Relaxed crystal structures

HgWO4 (P2/c), relaxed in r2SCAN+rVV10:
{"group": "P2/c", "cell": {"a": 5.178, "b": 5.882, "c": 5.083, "beta": 91.31}, "sites": [["Hg", "2f", 0.5, 0.7077, 0.25], ["W", "2e", 0, 0.1814, 0.25], ["O", "4g", 0.1952, 0.9062, 0.4515], ["O", "4g", 0.2359, 0.372, 0.3823]]}

Hg2O (Cmcm), relaxed in r2SCAN+rVV10:
{"group": "Cmcm", "cell": {"a": 3.586, "b": 5.897, "c": 10.879}, "sites": [["Hg", "8f", 0, 0.1103, 0.1026], ["O", "4c", 0, 0.3379, 0.25]]}

HgWO4 (I41/a), relaxed in r2SCAN+rVV10:
{"group": "I4_1/a", "origin": 2, "cell": {"a": 5.245, "c": 11.196}, "sites": [["Hg", "4b", 0, 0.25, 0.625], ["W", "4a", 0, 0.25, 0.125], ["O", "16f", 0.1568, 0.0124, 0.2136]]}

WO3 (Fd-3m), relaxed in r2SCAN+rVV10:
{"group": "Fd-3m", "origin": 2, "cell": {"a": 10.23}, "sites": [["W", "16c", 0, 0, 0], ["O", "48f", 0.3074, 0.125, 0.125]]}

HgO (Cmcm), relaxed in r2SCAN+rVV10:
{"group": "Cmcm", "cell": {"a": 3.502, "b": 5.98, "c": 6.345}, "sites": [["Hg", "4a", 0, 0, 0], ["O", "4c", 0, 0.2099, 0.25]]}

Hg2O (P3121), relaxed in r2SCAN+rVV10:
{"group": "P3_121", "cell": {"a": 3.522, "c": 15.634}, "sites": [["Hg", "6c", 0.4949, 0.7802, 0.4041], ["O", "3b", 0.7098, 0, "5/6"]]}
